Relaxed structures: amorphous SiO2/HfO2 with an oxide layer of 50% Nd and 50% Sr

Each slab has the added oxide between SiO2 below and HfO2 above. Learned potentials melted, quenched and relaxed it. DFT then relaxed only its middle, for up to 12 steps.

A slab (Hf24Nd4O106Si24Sr4), relaxed in r2SCAN:
162
Lattice="10.5 0 0 0 10.5 0 0 0 29" pbc="T T F"
O 4.016 4.548 5.213
O 1.372 5.433 5.332
O 9.2 5.596 5.285
O 5.059 8.904 5.294
O 6.581 5.103 5.419
O 3.246 7.139 5.393
O 7.426 7.683 5.458
O 7.062 10.428 5.531
O 5.934 2.507 5.577
O 8.515 2.015 5.68
O 2.529 9.743 5.671
Si 2.9 5.617 5.8
O 0.161 3.307 5.853
Si 5.436 4.038 5.884
Si 7.759 6.128 5.867
O 0.315 0.647 5.983
Si 0.003 4.905 6.006
Si 3.629 8.592 5.964
Si 6.535 8.962 5.96
Si 7.073 1.446 6.111
Si 9.963 1.967 6.383
Si 1.467 10.311 6.756
O 2.956 5.472 7.426
O 5.168 4.098 7.5
O 7.894 6.068 7.478
O 0.84 8.974 7.474
O 10.377 5.223 7.605
O 3.792 8.636 7.6
O 6.391 8.9 7.599
O 7.075 1.338 7.729
O 2.117 0.875 7.83
O 9.82 1.981 8.003
O 5.305 6.587 7.959
Si 4.356 5.309 8.224
O 4.625 1.343 8.308
Si 5.158 8.145 8.341
Si 9.157 5.873 8.458
O 9.195 9.998 8.613
Si 10.322 8.838 8.723
O 9.531 7.434 8.773
Si 3.099 1.463 8.982
Si 6.138 1.637 8.98
Si 9.038 0.987 9.239
O 2.575 2.843 9.532
O 5.812 3.012 9.781
O 4.067 5.415 9.822
O 7.455 1.039 9.897
O 9.082 5.165 9.872
O 5.31 8.514 9.895
O 0.561 8.831 10.135
O 3.159 0.399 10.289
Sr 0.434 3.547 10.338
O 10.032 1.227 10.503
Si 5.814 3.009 11.393
Si 4.167 5.559 11.427
Sr 9.513 7.089 11.418
Si 5.373 8.454 11.491
Si 3.798 0.562 11.782
O 7.39 2.95 11.751
O 4.979 1.677 11.88
O 4.901 6.957 11.938
Nd 0.742 10.125 11.871
O 5.087 4.339 11.965
O 2.702 5.531 12.098
O 4.414 9.575 12.14
O 6.836 8.713 12.168
O 1.298 7.796 12.647
O 9.31 9.228 12.692
O 2.586 0.814 12.804
O 0.163 5.374 12.776
Si 1.516 6.26 13.028
Si 7.925 2.341 13.15
Si 7.851 9.554 13.22
O 7.618 0.691 13.277
O 9.433 2.716 13.494
O 6.772 2.932 14.133
O 1.88 5.983 14.61
O 7.515 9.053 14.723
Sr 5.212 8.008 14.877
Nd 9.996 4.366 15.025
Sr 3.171 1.403 15.124
O 4.82 5.445 15.213
O 4.816 10.285 15.271
O 7.991 5.745 15.351
Hf 6.569 4.359 15.586
Nd 6.66 0.836 15.672
O 1.675 3.426 15.881
Hf 3.032 5.04 15.942
O 5.034 2.751 16.071
O 8.262 3.12 16.146
Nd 8.386 7.995 16.971
O 5.882 7.751 17.244
O 2.74 6.45 17.33
O 7.406 10.004 17.441
O 10.385 6.731 17.476
O 0 9.323 17.547
O 3.111 1.478 17.624
O 10.262 1.584 17.647
O 6.349 4.479 17.638
O 3.26 4.051 17.796
O 10.247 4.132 17.766
O 6.755 1.886 17.969
Hf 1.419 2.744 17.999
O 3.421 8.87 18
Hf 4.905 2.731 18.097
Hf 8.64 2.776 18.074
Hf 1.403 7.944 18.054
Si 4.858 8.113 18.414
O 8.22 6.579 18.911
Hf 10.045 5.575 19.142
Hf 10.2 0.055 19.178
Hf 3.155 0.16 19.229
Hf 6.931 0.204 19.239
Hf 3.062 5.405 19.278
Hf 6.609 5.503 19.29
O 4.761 6.678 19.261
O 4.896 1.17 19.443
O 1.467 1.268 19.485
O 8.611 1.349 19.566
O 8.369 4.149 19.64
O 1.382 6.59 19.566
O 5.287 9.169 19.594
O 1.509 4.006 19.662
O 4.927 4.09 19.736
O 1.464 9.25 19.689
O 8.54 9.319 19.727
O 3.227 5.186 21.348
O 6.729 5.187 21.347
O 10.227 5.186 21.346
O 3.226 10.438 21.359
O 6.729 10.437 21.357
O 10.225 10.438 21.362
O 3.227 2.658 21.546
O 6.725 2.659 21.547
O 10.226 2.659 21.548
O 3.227 7.912 21.551
O 6.726 7.911 21.55
O 10.227 7.911 21.552
Hf 1.477 3.772 21.828
Hf 4.976 3.772 21.831
Hf 8.475 3.773 21.829
Hf 1.477 9.026 21.844
Hf 4.978 9.024 21.841
Hf 8.477 9.025 21.842
Hf 3.226 1.189 22.941
Hf 6.726 1.187 22.94
Hf 10.225 1.191 22.942
Hf 3.226 6.434 22.933
Hf 6.726 6.434 22.933
Hf 10.226 6.433 22.933
O 1.476 5.138 23.303
O 4.978 5.138 23.304
O 8.479 5.139 23.303
O 1.478 10.392 23.318
O 4.981 10.39 23.315
O 8.474 10.392 23.318
O 1.477 2.334 23.358
O 4.975 2.332 23.361
O 8.474 2.334 23.359
O 1.477 7.578 23.362
O 4.975 7.578 23.363
O 8.474 7.579 23.362

A slab (Hf24Nd4O106Si24Sr4), relaxed in r2SCAN:
162
Lattice="10.5 0 0 0 10.5 0 0 0 29" pbc="T T F"
O 6.726 3.791 5.022
O 4.233 2.712 5.092
O 1.91 1.123 5.481
O 9.252 4.657 5.518
Si 5.255 3.833 5.707
O 4.84 5.424 5.686
O 0.233 6.815 5.835
O 0.331 9.541 5.857
Si 3.357 1.663 6.008
Si 7.985 3.82 6.05
O 4.16 0.255 6.236
O 8.543 8.26 6.31
O 8.288 2.269 6.368
Si 10.364 5.351 6.473
Si 10.164 8.204 6.47
Si 1.011 0.326 6.583
O 1.026 4.237 6.616
O 6.202 9.382 6.709
O 4.175 7.852 6.842
Si 4.406 6.244 7.051
Si 4.647 9.438 7.089
O 10.489 1.35 7.288
O 2.946 2.609 7.289
O 5.408 3.419 7.303
O 7.623 4.59 7.44
O 3.037 5.492 7.442
Si 7.622 9.087 7.363
Si 8.918 1.454 7.606
Si 2.288 4.052 7.617
O 8.337 10.475 7.7
O 1.908 10.267 7.807
O 9.9 5.67 8.005
O 10.433 8.205 8.084
Si 6.268 4.406 8.293
O 5.475 5.844 8.26
O 4.267 9.809 8.63
O 7.386 8.302 8.748
O 8.599 2.178 9.004
Si 10.288 6.881 9.011
O 1.943 3.948 9.18
Si 2.765 10.222 9.164
O 6.619 3.789 9.741
O 1.163 6.447 9.788
O 2.759 1.109 10.01
O 2.074 9.121 10.143
Si 7.672 2.627 10.233
O 9.159 7.141 10.183
Si 7.869 8.154 10.272
Si 1.676 4.999 10.359
O 6.891 1.358 10.815
O 8.257 9.551 10.993
O 6.62 7.5 11.13
O 0.369 4.448 11.16
O 8.662 3.194 11.377
O 2.891 5.108 11.417
Si 2.237 1.421 11.533
O 0.629 1.814 11.499
O 3.968 8.246 11.578
Si 2.506 8.941 11.706
Si 7.289 0.139 11.835
Si 10.221 3.12 11.898
O 5.849 9.891 12.002
Si 5.491 8.326 12.079
O 3.025 2.619 12.241
O 2.508 10.493 12.32
Si 3.552 4.143 12.664
O 5.124 4.208 12.783
O 1.631 8.16 12.789
Sr 7.002 5.639 13.034
O 7.904 0.555 13.239
Sr 0.7 5.921 13.233
O 10.198 3.499 13.43
O 5.698 7.664 13.504
O 2.7 4.622 13.964
O 9.136 6.734 14.098
Sr 9.294 9.754 14.682
Nd 2.333 9.209 14.922
O 0.966 0.467 15.229
O 4.3 10.127 15.241
Sr 6.54 2.356 15.479
Nd 0.182 2.72 15.541
O 6.821 5.813 15.507
O 0.616 5.224 15.57
Nd 5.715 8.267 15.754
O 4.583 4.447 15.934
O 8.611 1.174 16.023
Hf 9.085 6.108 15.956
O 3.321 7.224 15.982
Hf 2.589 5.01 16.078
O 8.756 4.119 16.302
O 8.091 8.13 16.292
Si 5.788 5.226 16.619
O 2.203 3.094 16.704
Nd 3.407 0.953 17.076
O 5.308 1.92 17.475
O 10.311 6.893 17.533
O 2.221 9.289 17.529
O 5.325 6.509 17.575
O 6.473 4.193 17.68
O 4.809 9.241 17.708
O 10.076 9.676 17.843
Hf 8.895 0.828 17.915
O 10.154 2.549 17.883
O 2.338 5.791 18.072
O 8.092 6.083 18.13
Hf 3.412 7.682 18.076
Hf 8.639 8.118 18.273
Hf 8.584 4.053 18.372
O 7.499 9.969 18.351
O 7.736 2.216 18.8
O 2.099 0.967 19.087
Hf 0.753 6.333 19.23
Hf 1.037 9.635 19.226
Hf 5.835 2.761 19.267
Hf 0.861 2.442 19.431
Hf 5.847 9.517 19.392
Hf 6.302 5.998 19.452
O 10.342 4.44 19.635
O 2.026 7.882 19.598
O 7.162 7.875 19.646
O 10.132 0.914 19.838
O 4.782 4.44 19.808
O 4.661 7.802 19.829
O 10.022 7.965 19.848
O 5.013 0.879 19.861
O 7.406 4.408 19.991
O 0.72 2.659 21.488
O 5.969 2.661 21.487
O 0.717 6.149 21.489
O 5.968 6.152 21.489
O 0.715 9.65 21.485
O 5.965 9.655 21.483
O 3.442 2.652 21.688
O 8.69 2.653 21.681
O 3.439 6.149 21.688
O 8.69 6.152 21.685
O 3.437 9.648 21.681
O 8.688 9.653 21.676
Hf 4.551 0.899 21.969
Hf 9.803 0.903 21.967
Hf 4.556 4.401 21.975
Hf 9.806 4.402 21.971
Hf 4.551 7.899 21.971
Hf 9.802 7.902 21.968
Hf 1.967 2.649 23.075
Hf 7.217 2.651 23.071
Hf 1.966 6.147 23.076
Hf 7.217 6.152 23.074
Hf 1.965 9.646 23.072
Hf 7.216 9.652 23.067
O 0.669 0.903 23.441
O 5.92 0.905 23.441
O 0.672 4.402 23.449
O 0.669 7.899 23.444
O 5.921 7.906 23.442
O 3.11 0.894 23.494
O 8.362 0.899 23.492
O 3.115 4.397 23.501
O 5.923 4.405 23.451
O 8.365 4.4 23.495
O 3.11 7.899 23.499
O 8.362 7.905 23.493

A slab (Hf24Nd4O106Si24Sr4), relaxed in r2SCAN:
162
Lattice="10.5 0 0 0 10.5 0 0 0 30" pbc="T T F"
O 2.177 1.953 5.397
O 4.917 3.121 5.659
O 10.025 1.533 5.815
O 7.594 2.522 5.911
O 1.139 9.95 5.917
O 7.888 10.375 6.044
Si 1.027 1.058 6.175
Si 3.613 2.255 6.17
O 4.228 0.771 6.344
O 7.317 7.693 6.441
Si 8.544 1.323 6.46
Si 6.32 3.353 6.496
O 6.665 4.953 6.503
O 0.892 7.412 6.656
O 9.104 5.886 6.777
O 3.289 8.769 6.795
O 0.946 4.78 6.998
Si 1.653 8.799 6.964
Si 7.343 9.203 7.044
Si 7.544 6.204 7.084
Si 0.102 6.146 7.305
Si 4.272 9.977 7.314
O 5.803 9.532 7.436
O 3.107 3.1 7.47
O 1.308 1.248 7.781
O 6.145 2.661 7.974
Si 2.081 4.221 8.005
O 8.712 1.345 8.104
O 8.376 9.32 8.324
O 3.034 5.487 8.361
O 1.35 9.315 8.506
O 3.615 0.023 8.698
O 7.179 6.339 8.662
Si 2.012 0.276 8.892
O 10.498 6.438 8.885
Si 8.544 0.18 9.228
Si 5.979 3.055 9.52
O 1.467 3.874 9.469
O 5.236 4.447 9.48
Si 4.104 5.584 9.553
O 4.673 7.037 9.633
O 7.191 0.365 10.166
O 7.429 3.017 10.239
Si 7.343 6.922 10.195
O 1.596 0.954 10.293
O 9.721 10.472 10.343
O 5.117 1.967 10.358
O 9.385 4.559 10.392
Si 10.078 6.018 10.352
O 8.947 7.109 10.719
O 6.746 8.251 10.804
Si 5.751 0.577 10.931
Si 1.798 4.502 10.963
O 3.313 5.194 10.975
O 4.678 9.948 11.113
Si 0.259 0.935 11.221
Si 8.658 3.394 11.187
O 6.852 5.734 11.221
O 0.875 5.852 11.276
O 9.677 2.162 11.54
Nd 4.526 7.774 11.724
O 1.659 3.361 12.017
O 2.474 8.482 12.546
O 0.822 0.205 12.573
O 6.055 0.918 12.606
O 7.971 3.902 12.632
Sr 8.236 8.87 12.59
Si 7.171 5.402 12.776
Si 2.12 9.865 13.225
O 3.476 0.402 13.365
Sr 3.424 3.212 13.419
O 5.689 5.315 13.419
O 8.158 6.459 13.523
O 5.643 8.903 13.499
Si 5.084 10.413 13.584
O 8.688 0.095 14.287
Nd 7.517 2.022 14.318
O 1.807 9.603 14.797
O 1.383 2.943 14.864
O 3.11 5.097 15.04
O 5.4 0.234 15.149
O 5.581 3.179 15.15
O 0.072 5.488 15.211
O 9.238 3.231 15.306
Hf 5.011 5.348 15.376
O 10.11 8.172 15.402
Si 0.249 3.879 15.507
Nd 1.962 7.162 15.473
O 4.394 7.372 15.458
Hf 8.826 6.614 15.555
O 7.051 5.705 15.839
O 7.559 8.494 15.871
Nd 1.99 1.025 16.02
Hf 9.157 9.786 16.029
Hf 5.606 8.779 16.157
O 7.519 1.377 16.636
O 10.32 0.862 16.849
Hf 5.669 2.544 17.106
O 3.768 1.844 17.155
O 0.362 3.692 17.155
O 5.07 4.53 17.348
Hf 9.123 2.579 17.379
O 8.756 6.559 17.662
O 2.036 6.842 17.667
O 7.481 3.623 17.828
O 5.74 7.253 17.756
O 5.169 9.873 17.773
Hf 6.929 5.555 17.905
O 2.035 10.081 17.915
O 9.241 9.4 18.123
Sr 2.656 4.352 18.23
Sr 7.261 0.139 18.906
Hf 3.694 0.45 18.886
Hf 0.347 0.175 18.961
O 5.427 1.835 19.088
O 1.948 1.723 19.201
O 9.244 1.693 19.151
Hf 2.046 7.536 19.531
Hf 9.158 7.624 19.477
Hf 5.401 7.758 19.685
O 3.686 8.89 19.718
O 7.106 5.987 19.809
O 0.261 6.199 19.82
O 3.729 6.181 19.81
O 0.409 8.793 19.809
O 7.277 8.505 19.855
O 3.712 3.505 20.622
O 0.254 3.46 20.731
O 7.269 3.49 20.721
O 0.262 0.851 20.942
O 3.782 0.922 20.913
O 7.25 1.053 21.036
Hf 5.532 2.491 21.139
Hf 1.977 2.471 21.173
Hf 8.979 2.484 21.197
O 5.485 6.909 21.547
O 1.983 6.91 21.552
O 8.997 6.905 21.551
Hf 3.755 5.375 21.749
Hf 7.26 5.373 21.749
Hf 0.255 5.372 21.75
O 2.004 4.386 22.247
O 5.505 4.389 22.246
O 1.988 9.48 22.229
O 5.494 9.481 22.217
O 8.988 9.476 22.232
O 9.004 4.382 22.256
Hf 0.234 0.078 22.776
Hf 3.735 0.081 22.766
Hf 7.236 0.08 22.777
O 1.994 1.416 22.931
O 5.492 1.416 22.933
O 8.995 1.412 22.949
Hf 1.991 7.812 23.358
Hf 5.492 7.817 23.352
Hf 8.994 7.808 23.359
O 0.245 6.557 23.496
O 3.744 6.561 23.49
O 7.245 6.563 23.487
O 0.24 8.998 24.077
O 3.747 9.003 24.069
O 7.234 9.001 24.078

A slab (Hf24Nd4O106Si24Sr4), relaxed in r2SCAN:
162
Lattice="10.5 0 0 0 10.5 0 0 0 29" pbc="T T F"
O 7.251 0.693 5.122
O 4.544 0.043 5.206
O 0.292 7.362 5.153
O 9.718 9.804 5.238
O 3.735 7.748 5.348
O 1.915 9.595 5.278
O 5.562 2.706 5.596
O 0.119 4.393 5.571
Si 0.486 8.895 5.723
Si 3.477 9.357 5.728
Si 5.759 1.071 5.76
Si 8.717 0.44 5.854
O 9.642 1.796 5.853
O 4.323 5.068 5.853
Si 0.344 5.976 6.05
Si 3.5 6.407 6.309
Si 5.507 4.121 6.468
O 1.92 6.02 6.527
Si 10.071 3.192 6.565
O 6.832 5.11 6.6
O 9.479 6.137 6.979
O 8.721 3.647 7.33
O 8.28 10.356 7.326
O 5.866 0.78 7.356
O 0.529 8.757 7.357
O 3.595 9.379 7.357
Si 8.234 5.179 7.467
O 4.152 6.838 7.737
O 6.113 8.684 7.742
O 0.654 3.058 7.781
O 5.189 3.599 7.976
Si 6.819 10.139 8.009
Si 4.563 8.34 8.161
O 0.574 0.648 8.353
Si 0.458 9.596 8.729
O 8.033 5.637 8.995
Si 0.516 2.109 9.084
Si 5.217 3.991 9.584
O 6.898 10.297 9.599
O 0.191 6.142 9.672
O 4.223 8.436 9.717
O 1.734 9.137 9.655
O 9.705 9.263 9.671
O 3.679 0.484 9.975
O 9.744 2.546 9.985
O 1.709 2.174 10.138
O 4.976 5.465 10.128
Si 9.202 5.975 10.119
O 4.014 3.117 10.239
O 6.57 3.307 10.248
Si 3.15 9.511 10.291
Sr 2.359 6.255 10.631
Si 3.179 1.861 10.686
O 8.486 7.293 10.877
Si 9.336 8.679 11.148
Si 6.834 10.224 11.198
O 8.98 4.803 11.252
Si 9.549 3.28 11.458
Si 6.683 2.646 11.732
O 6.21 1.093 11.757
O 5.838 9.079 11.772
O 8.307 9.825 11.762
O 3.151 9.142 11.864
Sr 6.5 6.046 12.012
O 8.259 2.503 12.129
O 0.016 8.397 12.146
O 3.216 1.61 12.261
O 0.228 3.087 12.491
Si 4.525 9.014 12.738
O 5.862 3.526 12.773
O 1.669 6.191 12.837
O 4.696 7.492 13.27
Si 3.495 1.149 13.8
O 4.513 10.257 13.81
Sr 9.73 1.171 13.883
Hf 0.621 7.506 13.918
Sr 1.378 4.314 14.236
O 6.732 5.42 14.337
O 2.086 0.658 14.389
O 4.113 2.383 14.592
O 10.088 6.017 14.623
O 2.594 7.943 14.599
O 10.45 9.488 14.641
Hf 5.404 4.022 14.732
O 3.834 5.385 14.709
Si 3.955 7.014 14.728
O 8.053 0.291 15.562
O 9.236 2.924 15.665
Hf 2.112 9.693 15.832
Nd 8.368 5.116 15.902
O 4.809 7.627 15.891
O 6.492 3.336 16.247
O 0.768 7.948 16.308
Nd 5.879 9.538 16.316
Hf 9.577 9.497 16.483
O 8.011 8.216 16.687
O 3.663 10.391 16.772
Hf 7.987 1.917 16.893
O 0.95 0.08 17.078
O 2.269 5.579 17.695
O 6.851 5.91 17.657
O 9.134 0.518 17.847
O 6.371 0.797 17.805
O 9.701 5.849 17.928
Hf 0.983 7.027 18.059
O 8.332 3.364 18.508
Hf 8.09 7.223 18.511
O 9.962 8.467 18.515
Nd 2.55 1.162 18.639
O 2.338 8.409 18.744
O 5.326 8.655 18.666
O 3.936 3.274 18.964
Nd 6.176 4.348 19.074
O 0.986 3.392 19.197
Hf 2.601 4.643 19.411
Hf 9.767 4.441 19.482
Hf 6.281 10.292 19.516
O 7.75 8.851 19.621
Hf 9.573 10.15 19.59
Hf 3.811 8.315 19.873
O 4.3 0.164 20.007
O 0.834 0.509 20.034
O 8.043 5.749 20.033
O 0.859 5.931 20.004
O 4.16 6.202 19.987
O 7.941 0.816 20.134
O 6.151 4.549 21.667
O 2.652 4.551 21.669
O 9.649 4.552 21.67
O 2.653 9.802 21.666
O 6.15 9.798 21.668
O 9.649 9.801 21.665
O 2.652 1.828 21.862
O 6.151 1.825 21.863
O 9.65 1.828 21.861
O 2.65 7.077 21.86
O 6.151 7.074 21.862
O 9.65 7.076 21.861
Hf 0.9 0.714 22.149
Hf 4.4 0.711 22.153
Hf 7.9 0.711 22.152
Hf 0.899 5.962 22.153
Hf 4.399 5.96 22.151
Hf 7.899 5.96 22.153
Hf 2.652 8.547 23.249
Hf 9.651 8.547 23.249
Hf 2.652 3.297 23.253
Hf 6.151 3.296 23.251
Hf 9.651 3.296 23.253
Hf 6.151 8.544 23.251
O 0.9 4.59 23.626
O 4.401 4.588 23.624
O 7.898 4.587 23.625
O 0.9 9.84 23.619
O 4.4 9.837 23.625
O 7.901 9.838 23.624
O 0.901 2.149 23.677
O 4.401 2.147 23.68
O 7.901 2.147 23.679
O 0.901 7.4 23.677
O 4.4 7.396 23.676
O 7.901 7.397 23.678

A slab (Hf24Nd4O106Si24Sr4), relaxed in r2SCAN:
162
Lattice="10.5 0 0 0 10.5 0 0 0 29" pbc="T T F"
O 6.674 5.241 5.178
O 9.338 4.465 5.319
O 5.724 2.921 5.423
O 8.583 6.984 5.408
O 5.652 0.36 5.552
O 3.814 4.537 5.633
O 0.122 8.522 5.65
O 7.84 9.416 5.646
O 0.932 2.723 5.695
Si 8.158 5.497 5.808
O 5.369 8.294 5.798
O 1.144 0.239 5.893
Si 5.435 4.437 5.877
O 3.397 1.702 5.986
O 3.029 6.829 6.015
Si 9.041 8.372 6.064
Si 5.002 1.686 6.168
Si 6.322 9.556 6.212
Si 0.051 3.935 6.273
Si 1.845 1.586 6.395
O 1.177 5.092 6.495
O 2.973 9.179 6.54
Si 1.333 9.261 6.497
Si 2.759 5.348 6.596
Si 4.019 7.942 6.63
O 5.596 4.886 7.439
O 8.157 5.403 7.436
O 5.412 1.902 7.714
O 9.838 3.473 7.668
O 8.956 8.503 7.686
O 6.14 9.698 7.83
O 1.737 1.59 8.015
O 4.577 7.365 8.067
O 0.969 8.95 8.053
O 3.217 5.222 8.179
Si 8.679 4.283 8.486
Si 4.744 5.787 8.492
O 9.903 0.354 8.748
Si 5.67 0.544 8.697
Si 9.995 9.21 8.698
O 7.448 3.324 8.944
Si 0.662 1.373 9.264
O 4.464 0.027 9.621
O 7.006 0.856 9.576
O 9.509 5.035 9.653
O 0.276 2.793 9.935
O 5.404 5.714 9.907
Sr 1.604 7.436 10.088
O 9.858 8.528 10.114
Si 7.079 2.357 10.251
O 1.404 0.645 10.517
Si 0.134 4.279 10.615
O 3.64 8.203 10.742
O 5.557 2.552 10.782
O 1.407 5.196 10.82
Sr 7.457 8.604 10.819
Si 4.304 9.612 11.039
O 7.309 4.538 11.27
Si 5.962 5.423 11.39
O 8.115 2.257 11.508
O 3.056 2.555 11.502
Si 2.242 1.165 11.831
O 5.681 9.64 11.857
Si 4.572 2.885 12.045
O 9.883 4.099 12.05
O 4.774 4.562 12.146
O 6.425 6.765 12.098
O 3.307 10.467 12.054
Si 8.329 3.705 12.287
Sr 2.487 5.507 13.078
O 1.441 1.277 13.211
O 4.8 2.229 13.473
O 7.942 4.075 13.771
O 1.734 3.733 14.24
O 0.45 6.688 14.195
Sr 4.531 10.155 14.259
Nd 6.814 6.165 14.392
O 3.038 7.696 14.393
Si 1.308 2.211 14.591
O 10.287 2.263 15.09
O 4.831 5.322 15.096
Si 1.539 7.39 15.151
O 5.683 8.193 15.286
Nd 9.999 4.448 15.477
O 2.38 1.752 15.761
Nd 4.465 3.016 15.792
O 8.031 5.581 16.046
O 2.123 6.045 16.027
Hf 4.191 6.963 16.01
O 1.334 8.743 15.999
O 5.873 1.279 16.435
Nd 7.038 8.957 17.392
O 5.685 6.812 17.482
O 0.65 3.842 17.555
O 5.876 3.817 17.6
O 0.556 0.279 17.744
O 8.246 0.375 17.716
O 8.45 3.631 17.691
O 3.219 3.716 17.716
O 3.108 0.186 17.772
O 3.241 7.406 17.791
Hf 7.083 2.043 17.896
O 0.649 7.183 17.936
O 8.335 7.228 17.899
Hf 1.769 1.913 17.954
Hf 7.222 5.442 17.983
Hf 1.665 9.058 18.018
Hf 1.774 5.508 18.13
O 5.489 9.088 19.011
O 5.553 1.849 19.249
Hf 9.584 0.244 19.275
Hf 9.726 3.711 19.311
Hf 4.528 3.753 19.28
Hf 4.556 7.223 19.331
Hf 4.291 0.202 19.354
O 0.338 2.037 19.441
Hf 9.68 7.3 19.36
O 0.298 9.051 19.526
O 0.356 5.402 19.594
O 5.645 5.466 19.565
O 3.01 1.987 19.692
O 8.319 5.417 19.724
O 3.113 5.516 19.686
O 8.267 2.016 19.751
O 3.032 8.981 19.785
O 8.318 9.043 19.767
O 4.184 0.231 21.411
O 9.435 0.24 21.415
O 4.178 3.734 21.406
O 9.429 3.748 21.412
O 4.185 7.23 21.413
O 9.437 7.254 21.422
O 1.654 0.238 21.607
O 6.904 0.238 21.611
O 1.649 3.737 21.599
O 6.901 3.744 21.605
O 1.655 7.24 21.61
O 6.907 7.242 21.617
Hf 2.765 1.988 21.887
Hf 8.014 1.993 21.892
Hf 2.769 5.487 21.889
Hf 8.019 5.492 21.901
Hf 2.77 8.988 21.894
Hf 8.023 8.993 21.906
Hf 0.181 0.241 23
Hf 5.43 0.236 22.998
Hf 0.181 3.741 22.995
Hf 5.427 3.737 22.994
Hf 0.187 7.242 23.005
Hf 5.432 7.235 23.002
O 1.324 1.992 23.417
O 4.13 1.988 23.364
O 6.572 1.989 23.417
O 9.38 2 23.366
O 1.331 5.487 23.416
O 4.134 5.48 23.367
O 6.576 5.485 23.426
O 9.388 5.497 23.375
O 1.33 8.993 23.422
O 4.135 8.984 23.372
O 6.576 8.989 23.428
O 9.386 9.001 23.386

A slab (Hf24Nd4O106Si24Sr4), relaxed in r2SCAN:
162
Lattice="10.5 0 0 0 10.5 0 0 0 29" pbc="T T F"
O 9.456 5.36 5.128
O 6.75 5.894 5.149
O 4.896 7.964 5.123
O 4.37 0.25 5.424
O 0.571 7.324 5.424
O 1.628 4.806 5.51
O 2.514 9.02 5.525
O 4.18 5.397 5.581
Si 5.356 6.507 5.742
Si 4.083 9.208 5.848
O 6.089 2.103 5.89
O 3.513 2.834 5.869
Si 0.357 5.767 5.863
O 0.042 10.028 5.878
Si 8.049 5.33 5.954
Si 1.043 8.726 6.084
Si 4.574 1.642 6.242
Si 3.06 4.377 6.182
O 7.927 3.803 6.463
O 8.487 1.21 6.659
Si 7.349 2.369 6.871
Si 9.803 0.37 7.082
O 8.207 6.273 7.275
O 5.62 6.753 7.325
O 4.476 9.098 7.428
O 0.142 5.611 7.484
O 1.114 8.47 7.676
O 4.504 1.344 7.846
O 0.369 1.413 7.786
O 2.906 4.525 7.806
O 9.441 9.755 8.21
Si 4.758 7.742 8.262
O 6.78 2.412 8.407
Si 9.351 6.058 8.389
O 3.315 7.041 8.429
Si 0.017 8.71 8.834
Si 5.455 1.754 9.105
Si 2.865 5.589 9.06
O 9.552 7.455 9.192
Si 0.723 1.734 9.326
O 0.894 3.286 9.542
O 9.335 4.997 9.608
O 5.609 8.182 9.57
O 2.025 0.919 9.82
O 5.743 0.376 9.91
O 1.456 5.666 9.897
O 4.919 2.865 10.129
O 4.03 5.278 10.124
O 0.863 9.096 10.133
O 9.968 1.232 10.239
Si 0.292 4.564 10.357
O 3.56 9.418 10.44
Si 5.178 9.483 10.537
Si 2.093 10.022 10.65
Si 4.992 4.279 10.964
Sr 7.5 7.349 11.223
O 6.404 4.952 11.258
O 8.519 9.696 11.343
Si 9.197 0.579 11.451
O 10.448 4.258 11.868
O 5.826 9.151 11.939
O 1.761 10.2 12.201
O 4.21 4.023 12.419
O 8.894 1.504 12.682
O 5.826 2.004 12.871
Sr 8.018 4.129 12.949
O 3.103 1.692 13.103
Si 4.443 2.632 13.336
Nd 6.934 0.069 13.443
O 7.982 6.646 13.405
Si 2.476 0.226 13.585
Sr 0.867 2.966 13.886
O 3.606 9.741 14.131
O 8.576 9.192 14.357
O 10.318 7.316 14.499
Si 8.69 7.556 14.53
O 1.268 0.512 14.579
O 1.937 4.949 14.551
Nd 4.137 5.627 14.586
O 4.393 3.176 14.849
O 7.72 2.899 15.083
O 5.457 7.643 15.168
O 9.824 4.522 15.454
O 6.102 0.221 15.554
Hf 0.799 6.067 15.685
Hf 4.628 9.484 15.851
Nd 10.187 9.982 15.918
Si 8.995 3.227 16.004
O 5.8 5.056 16.049
O 2.672 6.933 16.028
O 10.098 2.009 16.099
O 8.168 7.287 16.078
Nd 5.858 2.612 16.619
O 3.797 0.524 16.918
Hf 6.257 6.794 16.863
O 0.149 7.968 17.095
O 4.625 8.255 17.477
O 8.475 3.204 17.561
O 8.69 0.289 17.711
O 1.111 5.615 17.768
O 0.976 0.293 17.908
O 7.844 5.716 17.963
Hf 2.875 6.824 18.01
O 4.642 5.916 18.185
Hf 9.186 7.226 18.24
Hf 2.757 1.474 18.259
Hf 9.941 1.838 18.326
O 3.945 3.059 18.275
O 1.25 2.875 18.403
O 7.399 8.268 18.54
O 6.33 3.311 19.034
O 2.453 8.265 19.277
Hf 7.93 4.402 19.442
Hf 8.103 9.95 19.442
Hf 0.846 4.546 19.497
Hf 4.728 4.455 19.54
O 9.779 8.575 19.635
Hf 1.019 9.588 19.576
Sr 5.091 8.616 19.728
O 9.675 3.302 19.756
O 9.76 5.857 19.842
O 2.738 5.424 19.899
O 6.403 0.239 19.989
O 2.65 0.527 19.984
O 9.846 0.607 20.023
O 6.317 5.673 20.127
O 1.035 4.519 21.658
O 4.542 4.52 21.66
O 8.035 4.516 21.662
O 1.035 9.769 21.658
O 4.545 9.769 21.659
O 8.036 9.767 21.662
O 1.036 7.043 21.85
O 1.034 1.792 21.851
O 4.537 1.794 21.852
O 8.034 1.792 21.858
O 4.539 7.044 21.854
O 8.037 7.042 21.856
Hf 2.787 0.68 22.142
Hf 6.285 0.676 22.147
Hf 9.784 0.677 22.145
Hf 2.787 5.93 22.142
Hf 6.288 5.927 22.146
Hf 9.786 5.928 22.144
Hf 1.036 3.264 23.24
Hf 4.537 3.263 23.242
Hf 8.035 3.263 23.245
Hf 1.038 8.513 23.24
Hf 4.54 8.513 23.243
Hf 8.038 8.512 23.245
O 2.785 4.556 23.612
O 6.286 4.553 23.619
O 9.784 4.555 23.616
O 2.788 9.806 23.61
O 6.287 9.803 23.621
O 9.787 9.805 23.617
O 2.784 2.116 23.666
O 6.283 2.113 23.672
O 9.787 2.115 23.669
O 2.787 7.366 23.667
O 6.288 7.362 23.671
O 9.789 7.365 23.668
